Relaxed point defects in Zn2ScSbO6 (R3)

Each is one defect in a periodic cell, named by the atoms that it adds and removes. Nearby atoms may have rearranged, and its site needn't be the most stable one. Unless it was free, the lattice is the bulk crystal's, which may come from another functional.

Sb in place of one O atom (O47Sb9Sc8Zn16, charge -2, atomic moments summing to 0.9 μB), loosely relaxed in r2SCAN:
80
Lattice="-5.2301 -9.0588 0 -10.4602 0 0 -5.2301 -3.0196 -9.359" pbc="T T T"
Sb -18.255 -10.569 -8.873
Sb -10.469 -6.008 -8.878
Sb -15.732 -5.95 -8.927
Sb -13.045 -10.534 -8.729
O -11.038 -10.919 -8.182
O -13.973 -5.856 -8.086
O -14.051 -8.593 -7.99
O -8.546 -9.023 -7.879
O -16.673 -7.336 -7.863
O -11.494 -7.304 -7.918
O -11.166 -4.465 -7.871
O -16.6 -10.72 -7.815
O -8.792 -6.2 -7.832
O -5.96 -4.521 -7.813
O -8.869 -3.036 -7.829
O -13.959 -2.833 -7.809
Zn -10.467 -9.034 -7.68
Zn -15.791 -9.027 -7.281
Zn -7.813 -4.578 -7.21
Zn -12.994 -4.359 -7.2
Sc -13.491 -7.089 -6.584
Sc -5.2 -2.957 -6.486
Sc -7.886 -7.563 -6.436
Sc -10.421 -3.076 -6.441
Sb -12.22 -9.281 -5.932
O -17.228 -9 -5.472
O -14.583 -4.538 -5.495
O -7.017 -3.431 -5.451
O -15.107 -10.501 -5.379
O -14.978 -7.66 -5.368
O -7.118 -6.017 -5.379
O -12.316 -5.869 -5.434
O -9.446 -4.55 -5.351
O -12.228 -3.25 -5.438
O -9.455 -7.698 -5.265
O -9.56 -10.649 -5.249
Zn -18.178 -10.589 -4.828
Zn -10.506 -6.15 -4.766
Zn -5.266 -5.962 -4.729
Zn -8.052 -1.862 -4.633
Sb -15.717 -9.048 -4.164
Sb -7.858 -4.664 -4.157
Sb -13.064 -4.534 -4.164
Sb -10.363 -9.137 -4.104
O -14.037 -5.938 -3.181
O -6.124 -4.742 -3.179
O -11.481 -1.41 -3.192
O -14.055 -9.235 -3.118
O -8.745 -9.211 -3.069
O -5.96 -7.573 -3.076
O -11.155 -7.475 -3.091
O -11.388 -4.679 -3.146
O -8.532 -3.064 -3.148
O -3.327 -3.078 -3.086
O -8.774 -5.939 -3.033
O -6.145 -1.431 -2.965
Zn -13.059 -7.582 -2.623
Zn -10.465 -3.022 -2.553
Zn -5.232 -3.075 -2.547
Zn -7.851 -7.573 -2.37
Sc -5.208 -6.046 -1.766
Sc -2.638 -1.512 -1.765
Sc -10.452 -6.037 -1.727
Sc -7.807 -1.493 -1.727
O -14.492 -7.478 -0.871
O -9.755 -4.256 -0.863
O -9.741 -1.615 -0.891
O -7.198 -8.903 -0.796
O -12.07 -2.951 -0.763
O -6.766 -2.988 -0.828
O -12.278 -8.93 -0.732
O -9.396 -7.458 -0.708
O -12.188 -6.183 -0.679
O -6.958 -6.191 -0.741
O -4.484 -4.423 -0.726
O -4.389 -1.705 -0.739
Zn -15.721 -8.975 -0.371
Zn -7.875 -4.517 -0.183
Zn -10.383 -9.046 -0.107
Zn -13.066 -4.513 -0.09

Sb in place of one Zn atom (O48Sb9Sc8Zn15, charge +3), loosely relaxed in r2SCAN:
80
Lattice="-5.2301 -9.0588 0 -10.4602 0 0 -5.2301 -3.0196 -9.359" pbc="T T T"
Sb -5.225 -3.021 -9.225
Sb -18.234 -10.513 -8.865
Sb -13.158 -10.534 -8.866
Sb -15.676 -6.13 -8.868
Sb -10.458 -6.038 -8.854
O -11.34 -10.797 -7.907
O -16.595 -10.711 -7.851
O -8.57 -9.047 -7.862
O -11.441 -7.442 -7.868
O -14.006 -6.176 -7.865
O -8.751 -6.194 -7.87
O -11.182 -4.485 -7.869
O -5.897 -4.427 -7.905
O -14.133 -2.9 -7.906
O -8.798 -2.9 -7.862
O -13.806 -9.019 -7.85
O -16.661 -7.451 -7.847
Zn -10.442 -9.026 -7.184
Zn -13.05 -4.569 -7.176
Zn -7.884 -4.534 -7.19
Zn -15.687 -9.063 -7.135
Sc -13.066 -7.556 -6.447
Sc -7.844 -7.54 -6.448
Sc -10.467 -3.026 -6.448
Sc -5.228 -3.019 -6.191
O -11.965 -9.037 -5.487
O -9.628 -7.739 -5.45
O -12.346 -5.907 -5.453
O -7.107 -5.844 -5.491
O -9.402 -4.471 -5.452
O -12.299 -3.233 -5.484
O -14.97 -10.426 -5.446
O -9.68 -10.417 -5.432
O -17.234 -8.994 -5.441
O -14.862 -7.748 -5.441
O -14.636 -4.522 -5.431
O -7.055 -3.177 -5.432
Zn -10.461 -6.041 -4.855
Zn -18.255 -10.567 -4.823
Zn -13.098 -10.529 -4.825
Zn -15.712 -6.077 -4.824
Sb -15.689 -9.059 -4.169
Sb -10.433 -9.05 -4.175
Sb -13.076 -4.557 -4.173
Sb -7.865 -4.513 -4.177
O -13.992 -9.203 -3.167
O -8.741 -9.214 -3.163
O -11.154 -7.516 -3.182
O -5.954 -7.523 -3.161
O -14.06 -5.942 -3.16
O -8.831 -5.905 -3.184
O -11.386 -4.7 -3.184
O -6.169 -4.665 -3.177
O -8.568 -2.967 -3.164
O -3.332 -3.014 -3.173
O -11.425 -1.399 -3.161
O -6.179 -1.382 -3.172
Zn -7.862 -7.524 -2.653
Zn -13.041 -7.552 -2.642
Zn -10.47 -3.051 -2.648
Zn -5.227 -3.021 -2.507
Sc -10.458 -6.04 -1.796
Sc -5.261 -5.992 -1.821
Sc -2.638 -1.563 -1.819
Sc -7.785 -1.507 -1.821
O -12.377 -8.887 -0.765
O -9.388 -7.558 -0.817
O -7.028 -6.273 -0.759
O -12.307 -6.205 -0.814
O -9.676 -4.351 -0.82
O -4.509 -4.391 -0.774
O -11.972 -2.952 -0.757
O -6.776 -2.955 -0.772
O -4.398 -1.706 -0.77
O -6.983 -8.966 -0.708
O -14.73 -7.584 -0.71
O -9.659 -1.567 -0.708
Zn -10.486 -9.096 -0.153
Zn -13.097 -4.49 -0.154
Zn -7.795 -4.53 -0.153

Sb in place of one Zn atom (O48Sb9Sc8Zn15, charge +2, atomic moments summing to 0.9 μB), loosely relaxed in r2SCAN:
80
Lattice="-5.2301 -9.0588 0 -10.4602 0 0 -5.2301 -3.0196 -9.359" pbc="T T T"
Sb -18.299 -10.567 -8.85
Sb -13.079 -10.566 -8.851
Sb -15.689 -6.045 -8.852
Sb -10.458 -6.04 -8.788
O -16.61 -10.714 -7.852
O -8.582 -9.007 -7.883
O -16.658 -7.434 -7.85
O -11.448 -7.446 -7.893
O -13.965 -6.186 -7.888
O -8.744 -6.194 -7.895
O -11.18 -4.48 -7.893
O -8.828 -2.929 -7.884
O -11.395 -10.726 -7.825
O -13.797 -9.033 -7.849
O -5.933 -4.508 -7.823
O -14.045 -2.889 -7.823
Zn -15.69 -9.06 -7.248
Zn -10.469 -9.071 -7.229
Zn -13.078 -4.522 -7.228
Zn -7.83 -4.53 -7.229
Sc -13.093 -7.563 -6.457
Sc -7.822 -7.559 -6.457
Sc -10.462 -2.997 -6.456
Sc -5.229 -3.02 -6.424
O -14.945 -10.422 -5.456
O -17.243 -9.022 -5.456
O -11.987 -9.007 -5.458
O -14.878 -7.73 -5.453
O -9.628 -7.723 -5.477
O -12.332 -5.912 -5.482
O -7.122 -5.877 -5.46
O -9.413 -4.477 -5.477
O -12.263 -3.228 -5.454
O -9.72 -10.447 -5.392
O -14.644 -4.473 -5.392
O -7.009 -3.193 -5.388
Zn -18.286 -10.58 -4.844
Zn -13.076 -10.545 -4.845
Zn -15.706 -6.048 -4.846
Zn -10.459 -6.04 -4.812
Sb -15.69 -9.059 -4.201
Sb -10.432 -9.014 -4.205
Sb -13.048 -4.576 -4.204
Sb -7.896 -4.528 -4.204
O -13.998 -9.175 -3.188
O -8.77 -9.226 -3.157
O -11.164 -7.503 -3.187
O -5.976 -7.536 -3.188
O -14.057 -5.911 -3.155
O -8.835 -5.919 -3.184
O -11.375 -4.701 -3.186
O -8.548 -2.988 -3.153
O -11.403 -1.408 -3.185
O -6.201 -4.748 -3.133
O -3.245 -3.004 -3.126
O -6.237 -1.31 -3.13
Zn -13.048 -7.525 -2.551
Zn -7.882 -7.543 -2.551
Zn -10.453 -3.06 -2.554
Sb -5.229 -3.02 -2.432
Sc -5.24 -6.193 -1.762
Sc -10.459 -6.041 -1.758
Sc -7.973 -1.426 -1.762
Sc -2.475 -1.442 -1.76
O -4.539 -4.348 -0.857
O -6.725 -2.953 -0.855
O -4.423 -1.756 -0.856
O -12.337 -8.919 -0.758
O -9.385 -7.514 -0.779
O -12.272 -6.231 -0.778
O -7.024 -6.223 -0.753
O -9.72 -4.371 -0.782
O -12.016 -2.973 -0.754
O -7.075 -8.896 -0.746
O -14.626 -7.537 -0.743
O -9.675 -1.679 -0.743
Zn -10.461 -9.053 -0.146
Zn -13.072 -4.535 -0.148
Zn -7.852 -4.532 -0.148
Zn -15.688 -9.057 -0.019

Sb in place of one Sc atom (O48Sb9Sc7Zn16, charge +2), loosely relaxed in r2SCAN:
80
Lattice="-5.2301 -9.0588 0 -10.4602 0 0 -5.2301 -3.0196 -9.359" pbc="T T T"
Sb -10.457 -6.041 -8.872
Sb -18.308 -10.557 -8.848
Sb -13.083 -10.581 -8.849
Sb -15.673 -6.041 -8.847
O -8.775 -6.23 -7.854
O -11.134 -4.491 -7.852
O -16.626 -10.719 -7.837
O -11.323 -10.748 -7.781
O -13.786 -9.046 -7.835
O -8.568 -9.049 -7.829
O -16.65 -7.419 -7.835
O -11.459 -7.403 -7.85
O -14.004 -6.18 -7.834
O -5.953 -4.442 -7.775
O -14.091 -2.94 -7.771
O -8.798 -2.9 -7.83
Zn -15.69 -9.063 -7.208
Zn -10.462 -8.974 -7.224
Zn -12.993 -4.58 -7.232
Zn -7.923 -4.577 -7.227
Sb -5.227 -3.022 -6.526
Sc -13.093 -7.563 -6.441
Sc -7.825 -7.562 -6.443
Sc -10.458 -2.999 -6.441
O -9.745 -10.537 -5.503
O -12.01 -9.034 -5.456
O -9.659 -7.781 -5.465
O -12.366 -5.858 -5.47
O -7.092 -5.888 -5.457
O -9.35 -4.481 -5.466
O -14.711 -4.409 -5.498
O -12.273 -3.198 -5.452
O -6.919 -3.177 -5.501
O -14.946 -10.425 -5.433
O -17.239 -9.016 -5.432
O -14.875 -7.733 -5.429
Zn -18.293 -10.56 -4.782
Zn -13.084 -10.571 -4.778
Zn -15.688 -6.05 -4.777
Zn -10.462 -6.042 -4.826
Sb -15.688 -9.061 -4.168
Sb -10.49 -9.06 -4.179
Sb -7.829 -4.561 -4.178
Sb -13.057 -4.504 -4.179
O -8.774 -9.252 -3.234
O -11.19 -7.516 -3.178
O -14.078 -5.894 -3.232
O -8.814 -5.94 -3.177
O -11.367 -4.673 -3.181
O -6.145 -4.677 -3.182
O -8.521 -2.981 -3.231
O -3.336 -2.99 -3.181
O -6.202 -1.401 -3.184
O -13.998 -9.198 -3.144
O -5.954 -7.533 -3.139
O -11.416 -1.396 -3.14
Zn -7.868 -7.589 -2.564
Zn -13.092 -7.512 -2.563
Zn -10.417 -3.028 -2.558
Zn -5.229 -3.022 -2.532
Sc -10.459 -6.041 -1.762
Sc -5.243 -6.019 -1.762
Sc -7.819 -1.51 -1.764
Sc -2.623 -1.534 -1.763
O -7.122 -8.914 -0.768
O -14.616 -7.488 -0.764
O -9.387 -7.512 -0.772
O -12.269 -6.23 -0.771
O -9.718 -4.37 -0.778
O -4.483 -4.384 -0.775
O -6.778 -2.98 -0.775
O -9.629 -1.707 -0.756
O -4.415 -1.695 -0.772
O -12.369 -8.946 -0.697
O -6.984 -6.238 -0.69
O -12.018 -2.93 -0.695
Zn -15.689 -9.056 -0.442
Zn -10.468 -9.06 -0.126
Zn -13.067 -4.522 -0.124
Zn -7.84 -4.536 -0.124

Sc in place of one Zn atom (O114Sb19Sc20Zn37, charge +1), relaxed in r2SCAN:
190
Lattice="7.8452 10.5686 4.6795 13.0753 -1.5098 -4.6795 -5.2301 12.0784 -4.6795" pbc="T T T"
O 9.533 7.405 -7.846
O 7.131 9.087 -7.848
O 4.261 10.688 -7.846
O 9.485 10.69 -7.848
O 6.919 11.928 -7.848
O 9.74 13.612 -7.845
Zn 5.233 9.057 -7.247
Zn 10.46 9.062 -7.247
Zn 7.841 13.587 -7.248
Sc 10.462 6.033 -6.456
Sc 2.609 10.57 -6.455
Sc 7.844 10.569 -6.458
Sc 10.464 15.103 -6.455
O 11.201 7.686 -5.452
O 3.671 9.105 -5.451
O 8.664 14.916 -5.452
O 11.28 1.317 -5.445
O 11.524 4.574 -5.445
O 8.667 5.846 -5.442
O 5.969 7.693 -5.442
O 8.902 9.118 -5.423
O 0.814 10.381 -5.445
O 6.061 10.38 -5.421
O 11.274 10.384 -5.44
O -1.885 12.22 -5.446
O 3.345 12.218 -5.442
O 8.572 12.208 -5.421
O 6.292 13.632 -5.442
O 11.523 13.642 -5.441
O 11.197 16.752 -5.446
O 14.139 18.17 -5.446
Zn 10.461 3.016 -4.819
Zn 2.605 7.546 -4.823
Zn 7.85 7.542 -4.847
Zn 13.083 7.543 -4.824
Zn -0.004 12.08 -4.818
Zn 5.222 12.079 -4.844
Zn 10.461 12.087 -4.841
Zn 7.846 16.618 -4.823
Zn 13.077 16.61 -4.819
Sb 10.458 0 -4.179
Sb 7.848 4.525 -4.181
Sb 13.075 4.528 -4.182
Sb 10.478 9.045 -4.19
Sb -0.002 9.06 -4.181
Sb 5.21 9.051 -4.19
Sb -2.614 13.59 -4.179
Sb 2.609 13.588 -4.181
Sb 7.848 13.611 -4.19
Sb 13.078 13.593 -4.181
Sb 10.462 18.118 -4.181
Sb 15.691 18.116 -4.179
O 9.744 1.538 -3.168
O 6.87 3.141 -3.168
O 12.1 3.139 -3.172
O 4.301 4.378 -3.163
O 9.535 4.385 -3.166
O 14.765 4.379 -3.173
O 1.894 6.067 -3.168
O 7.12 6.062 -3.176
O 12.36 6.068 -3.174
O -0.975 7.671 -3.173
O 4.255 7.666 -3.168
O 9.481 7.678 -3.165
O 14.719 7.665 -3.168
O 1.69 8.909 -3.174
O 6.903 8.908 -3.15
O 12.153 8.911 -3.168
O -0.717 10.599 -3.172
O 4.524 10.597 -3.164
O 9.754 10.583 -3.15
O 14.978 10.594 -3.163
O 1.645 12.197 -3.166
O 6.877 12.215 -3.151
O 12.11 12.194 -3.175
O -0.925 13.44 -3.168
O 9.531 13.43 -3.166
O 14.764 13.438 -3.167
O 4.305 13.45 -3.176
O 1.9 15.126 -3.167
O 7.127 15.129 -3.168
O 12.355 15.123 -3.165
O 4.256 16.733 -3.164
O 9.485 16.729 -3.174
O 14.716 16.728 -3.169
O 6.922 17.973 -3.168
O 12.152 17.968 -3.172
O 9.746 19.656 -3.173
Zn -0.005 6.043 -2.557
Zn 10.466 6.041 -2.559
Zn 15.69 6.033 -2.557
Zn 2.614 10.563 -2.559
Zn 10.455 15.102 -2.559
Zn 7.85 19.63 -2.557
Zn 7.844 1.513 -2.549
Zn 5.218 6.034 -2.547
Zn 13.086 10.561 -2.547
Zn 0.004 15.097 -2.549
Zn 5.231 15.111 -2.547
Zn 15.688 15.096 -2.549
Sc 7.845 10.57 -2.434
Sc 5.23 3.021 -1.765
Sc 10.459 3.023 -1.771
Sc 2.612 7.55 -1.77
Sc 7.837 7.471 -1.768
Sc 13.075 7.547 -1.77
Sc 0.002 12.078 -1.771
Sc 5.166 12.124 -1.767
Sc 10.532 12.11 -1.766
Sc 15.688 12.078 -1.765
Sc 2.616 16.606 -1.765
Sc 7.847 16.61 -1.771
Sc 13.073 16.606 -1.771
O 1.062 1.558 -0.767
O 6.289 1.558 -0.762
O 3.43 2.832 -0.764
O 8.663 2.827 -0.764
O 0.738 4.669 -0.765
O 5.966 4.678 -0.765
O 11.196 4.671 -0.764
O 3.68 6.092 -0.763
O 8.907 6.069 -0.756
O 14.14 6.091 -0.766
O 0.819 7.357 -0.766
O 6.049 7.368 -0.756
O 11.267 7.358 -0.771
O 16.508 7.364 -0.764
O 3.353 9.21 -0.772
O 8.549 9.223 -0.809
O 13.804 9.2 -0.764
O 19.04 9.201 -0.768
O 1.062 10.616 -0.763
O 6.327 10.632 -0.809
O 11.515 10.614 -0.755
O 16.752 10.613 -0.764
O 3.417 11.899 -0.755
O 8.658 11.852 -0.809
O 13.886 11.887 -0.764
O 0.731 13.731 -0.764
O 5.97 13.725 -0.757
O 11.211 13.738 -0.756
O 16.426 13.726 -0.762
O 3.682 15.142 -0.764
O 8.914 15.138 -0.771
O 14.14 15.149 -0.763
O 0.819 16.422 -0.762
O 6.051 16.415 -0.764
O 11.277 16.42 -0.763
O 3.352 18.261 -0.765
O 8.575 18.26 -0.767
O 6.289 19.674 -0.764
O 3.432 20.949 -0.767
Zn 2.617 4.533 -0.139
Zn 7.839 4.514 -0.122
Zn 5.228 9.069 -0.142
Zn 10.452 9.052 -0.141
Zn 15.685 9.059 -0.139
Zn 2.604 13.601 -0.121
Zn 7.854 13.585 -0.141
Zn 13.091 13.591 -0.121
Zn 5.232 18.114 -0.139
Sb 5.228 6.041 0.504
Sb 10.465 6.037 0.503
Sb 2.611 10.566 0.503
Sb 7.845 10.568 0.549
Sb 13.074 10.566 0.505
Sb 5.233 15.099 0.504
Sb 10.46 15.103 0.504
O 4.257 4.647 1.51
O 6.92 5.89 1.513
O 4.513 7.582 1.509
O 9.733 7.587 1.491
O 6.866 9.17 1.5
O 12.098 9.176 1.509
O 4.319 10.425 1.491
O 9.545 10.42 1.501
O 14.767 10.422 1.51
O 7.124 12.116 1.5
O 12.359 12.106 1.514
O 4.256 13.709 1.513
O 9.483 13.695 1.49
O 6.925 14.948 1.509
O 4.511 16.636 1.51
Zn 7.842 7.542 2.142
Zn 5.225 12.085 2.142
Zn 10.468 12.08 2.143
Sc 10.465 9.05 2.913
Sc 5.219 9.059 2.913
Sc 7.85 13.597 2.913
Zn 7.844 10.569 4.541

Zn in place of one Sc atom (O114Sb19Sc18Zn39, charge -1), relaxed in r2SCAN:
190
Lattice="7.8452 10.5686 4.6795 13.0753 -1.5098 -4.6795 -5.2301 12.0784 -4.6795" pbc="T T T"
Zn 7.845 10.568 -9.326
O 9.546 7.378 -7.863
O 7.151 9.082 -7.856
O 4.233 10.691 -7.863
O 9.481 10.71 -7.855
O 6.905 11.913 -7.855
O 9.758 13.636 -7.863
Zn 5.292 9.114 -7.209
Zn 10.382 9.084 -7.21
Zn 7.862 13.507 -7.208
Sc 10.467 6.043 -6.45
Sc 2.615 10.561 -6.449
Zn 7.845 10.569 -6.36
Sc 10.453 15.102 -6.449
O 11.27 1.324 -5.456
O 8.946 9.092 -5.482
O 6.015 10.354 -5.482
O -1.874 12.225 -5.456
O 3.351 12.219 -5.45
O 8.573 12.261 -5.483
O 14.139 18.157 -5.456
O 11.524 4.574 -5.437
O 8.663 5.852 -5.45
O 5.962 7.668 -5.431
O 11.211 7.674 -5.43
O 3.655 9.102 -5.428
O 0.814 10.381 -5.437
O 11.3 10.39 -5.429
O 11.521 13.636 -5.45
O 6.274 13.651 -5.429
O 8.669 14.931 -5.428
O 11.198 16.753 -5.438
Zn 7.855 7.575 -4.864
Zn 5.246 12.057 -4.865
Zn 10.433 12.075 -4.864
Zn 10.457 3.017 -4.82
Zn 2.603 7.546 -4.816
Zn 13.084 7.54 -4.816
Zn -0.001 12.082 -4.819
Zn 7.848 16.62 -4.816
Zn 13.079 16.607 -4.82
Sb 10.464 -0.003 -4.179
Sb 7.844 4.536 -4.185
Sb 13.075 4.513 -4.173
Sb -0.014 9.068 -4.173
Sb 5.232 9.06 -4.19
Sb 10.458 9.06 -4.19
Sb -2.619 13.586 -4.179
Sb 2.621 13.586 -4.185
Sb 7.845 13.586 -4.19
Sb 13.07 13.584 -4.184
Sb 10.475 18.126 -4.173
Sb 15.691 18.122 -4.179
O 9.736 1.545 -3.179
O 6.872 3.144 -3.173
O 12.121 3.11 -3.163
O 4.307 4.386 -3.171
O 9.537 4.383 -3.177
O 14.77 4.387 -3.167
O 1.9 6.067 -3.171
O 7.129 6.065 -3.167
O 12.364 6.055 -3.161
O -0.971 7.662 -3.168
O 4.258 7.675 -3.165
O 9.491 7.669 -3.169
O 14.716 7.67 -3.171
O 1.677 8.912 -3.161
O 6.924 8.909 -3.178
O 12.145 8.909 -3.165
O -0.752 10.595 -3.163
O 4.511 10.593 -3.168
O 9.742 10.6 -3.177
O 14.968 10.596 -3.171
O 1.643 12.196 -3.177
O 6.87 12.196 -3.177
O 12.103 12.2 -3.167
O -0.914 13.443 -3.179
O 4.303 13.44 -3.167
O 9.534 13.443 -3.168
O 14.761 13.438 -3.173
O 1.902 15.124 -3.173
O 7.133 15.122 -3.165
O 12.356 15.126 -3.176
O 4.26 16.723 -3.171
O 9.494 16.739 -3.161
O 14.714 16.718 -3.18
O 6.92 17.968 -3.171
O 12.167 18.001 -3.163
O 9.736 19.656 -3.167
Zn 7.843 1.514 -2.551
Zn 0.002 6.033 -2.553
Zn 5.233 6.046 -2.555
Zn 10.462 6.04 -2.558
Zn 15.696 6.043 -2.553
Zn 2.615 10.567 -2.557
Zn 7.845 10.568 -2.573
Zn 13.067 10.568 -2.555
Zn 0.005 15.098 -2.551
Zn 5.235 15.091 -2.555
Zn 10.459 15.099 -2.558
Zn 15.688 15.094 -2.552
Zn 7.839 19.629 -2.553
Sc 5.229 3.022 -1.774
Sc 10.47 3.018 -1.78
Sc 2.614 7.548 -1.77
Sc 7.847 7.549 -1.785
Sc 13.076 7.549 -1.77
Sc -0.006 12.071 -1.78
Sc 5.229 12.076 -1.784
Sc 10.458 12.08 -1.784
Sc 15.688 12.076 -1.774
Sc 2.617 16.607 -1.774
Sc 7.844 16.609 -1.77
Sc 13.071 16.617 -1.78
O 1.062 1.554 -0.77
O 6.295 1.563 -0.767
O 3.438 2.829 -0.765
O 8.667 2.832 -0.768
O 0.736 4.668 -0.772
O 5.965 4.67 -0.764
O 11.196 4.674 -0.767
O 3.677 6.086 -0.763
O 8.907 6.087 -0.766
O 14.145 6.095 -0.758
O 0.821 7.349 -0.758
O 6.049 7.36 -0.769
O 11.28 7.361 -0.763
O 16.51 7.363 -0.771
O 3.35 9.198 -0.764
O 8.579 9.201 -0.774
O 13.812 9.201 -0.764
O 19.044 9.203 -0.771
O 1.064 10.615 -0.766
O 6.293 10.617 -0.773
O 11.523 10.618 -0.769
O 16.751 10.622 -0.764
O 3.433 11.89 -0.765
O 8.663 11.889 -0.772
O 13.894 11.89 -0.763
O 0.733 13.726 -0.768
O 5.964 13.729 -0.77
O 11.196 13.729 -0.766
O 16.419 13.729 -0.767
O 3.677 15.147 -0.763
O 8.906 15.147 -0.763
O 14.135 15.15 -0.768
O 0.821 16.414 -0.766
O 6.047 16.42 -0.763
O 11.275 16.418 -0.766
O 3.346 18.255 -0.766
O 8.569 18.262 -0.758
O 6.29 19.676 -0.771
O 3.43 20.951 -0.769
Zn 2.614 4.525 -0.136
Zn 7.846 4.527 -0.14
Zn 5.232 9.061 -0.141
Zn 10.457 9.06 -0.141
Zn 15.695 9.06 -0.136
Zn 2.612 13.589 -0.14
Zn 7.845 13.585 -0.141
Zn 13.077 13.591 -0.14
Zn 5.227 18.121 -0.136
Sb 5.232 6.041 0.5
Sb 10.458 6.04 0.498
Sb 2.616 10.57 0.499
Sb 7.845 10.569 0.493
Sb 13.073 10.569 0.5
Sb 5.231 15.096 0.5
Sb 10.461 15.096 0.498
O 4.264 4.653 1.514
O 6.925 5.891 1.507
O 4.516 7.58 1.505
O 9.739 7.576 1.508
O 6.869 9.178 1.497
O 12.098 9.179 1.505
O 4.306 10.425 1.508
O 9.538 10.419 1.497
O 14.76 10.425 1.515
O 7.129 12.109 1.497
O 12.356 12.11 1.507
O 4.255 13.704 1.507
O 9.49 13.705 1.508
O 6.922 14.947 1.505
O 4.512 16.628 1.515
Zn 7.841 7.555 2.138
Zn 5.238 12.079 2.138
Zn 10.457 12.072 2.138
Sc 5.242 9.068 2.913
Sc 10.447 9.064 2.913
Sc 7.847 13.573 2.913
